Relaxed crystal structures

CaAs (P-62m), relaxed in PBE:
{"group": "P-62m", "cell": {"a": 7.911, "c": 5.899}, "sites": [["Ca", "3f", 0.3177, 0, 0], ["Ca", "3g", 0.6516, 0, 0.5], ["As", "2e", 0, 0, 0.2847], ["As", "4h", "1/3", "2/3", 0.2203]]}

SrAs (P-62m), relaxed in PBE:
{"group": "P-62m", "cell": {"a": 8.346, "c": 6.222}, "sites": [["Sr", "3f", 0.3131, 0, 0], ["Sr", "3g", 0.6475, 0, 0.5], ["As", "2e", 0, 0, 0.2964], ["As", "4h", "1/3", "2/3", 0.209]]}

SrP (P-62m), relaxed in PBE:
{"group": "P-62m", "cell": {"a": 8.092, "c": 6.046}, "sites": [["Sr", "3f", 0.3059, 0, 0], ["Sr", "3g", 0.641, 0, 0.5], ["P", "2e", 0, 0, 0.3126], ["P", "4h", "1/3", "2/3", 0.1926]]}

KTe (P-62m), relaxed in PBE:
{"group": "P-62m", "cell": {"a": 9.675, "c": 6.507}, "sites": [["K", "3f", 0.3215, 0, 0], ["K", "3g", 0.6553, 0, 0.5], ["Te", "2e", 0, 0, 0.2827], ["Te", "4h", "1/3", "2/3", 0.2183]]}

K3TeBr2 (P-62m), relaxed in PBE:
{"group": "P-62m", "cell": {"a": 8.478, "c": 7.844}, "sites": [["K", "3f", 0.3489, 0, 0], ["K", "3g", 0.6149, 0, 0.5], ["Te", "2e", 0, 0, 0.3191], ["Br", "4h", "1/3", "2/3", 0.2431]]}

KBr (P63/mmc), relaxed in PBE:
{"group": "P6_3/mmc", "cell": {"a": 4.616, "c": 8.217}, "sites": [["Br", "2a", 0, 0, 0], ["K", "2c", "1/3", "2/3", 0.25]]}

Ca2YTe3 (P63/mcm), relaxed in PBE:
{"group": "P6_3/mcm", "cell": {"a": 7.702, "c": 7.438}, "sites": [["Ca", "4d", "1/3", "2/3", 0], ["Y", "2b", 0, 0, 0], ["Te", "6g", 0.3277, 0, 0.25]]}

RbTe (P-62m), relaxed in PBE:
{"group": "P-62m", "cell": {"a": 10.111, "c": 6.653}, "sites": [["Rb", "3f", 0.3203, 0, 0], ["Rb", "3g", 0.6542, 0, 0.5], ["Te", "2e", 0, 0, 0.2879], ["Te", "4h", "1/3", "2/3", 0.2131]]}

Rb3AgCl2 (P-62m), relaxed in PBE:
{"group": "P-62m", "cell": {"a": 8.325, "c": 8.176}, "sites": [["Rb", "3f", 0.3412, 0, 0], ["Rb", "3g", 0.6076, 0, 0.5], ["Ag", "2e", 0, 0, 0.3159], ["Cl", "4h", "1/3", "2/3", 0.2433]]}

Sr3As2S (P-62m), relaxed in PBE:
{"group": "P-62m", "cell": {"a": 7.98, "c": 6.668}, "sites": [["Sr", "3f", 0.2986, 0, 0], ["Sr", "3g", 0.6772, 0, 0.5], ["S", "2e", 0, 0, 0.2595], ["As", "4h", "1/3", "2/3", 0.2024]]}

Na2ZrSe3 (P63/mcm), relaxed in PBE:
{"group": "P6_3/mcm", "cell": {"a": 7.155, "c": 6.785}, "sites": [["Na", "4d", "1/3", "2/3", 0], ["Zr", "2b", 0, 0, 0], ["Se", "6g", 0.2979, 0, 0.25]]}

Li2ZrSe3 (P63/mcm), relaxed in PBE:
{"group": "P6_3/mcm", "cell": {"a": 6.674, "c": 6.557}, "sites": [["Li", "4d", "1/3", "2/3", 0], ["Zr", "2b", 0, 0, 0], ["Se", "6g", 0.3234, 0, 0.25]]}

Li4Hf2Se3S3 (P-62m), relaxed in PBE:
{"group": "P-62m", "cell": {"a": 6.503, "c": 6.401}, "sites": [["S", "3f", 0.3119, 0, 0], ["Se", "3g", 0.6714, 0, 0.5], ["Hf", "2e", 0, 0, 0.2469], ["Li", "4h", "1/3", "2/3", 0.2363]]}
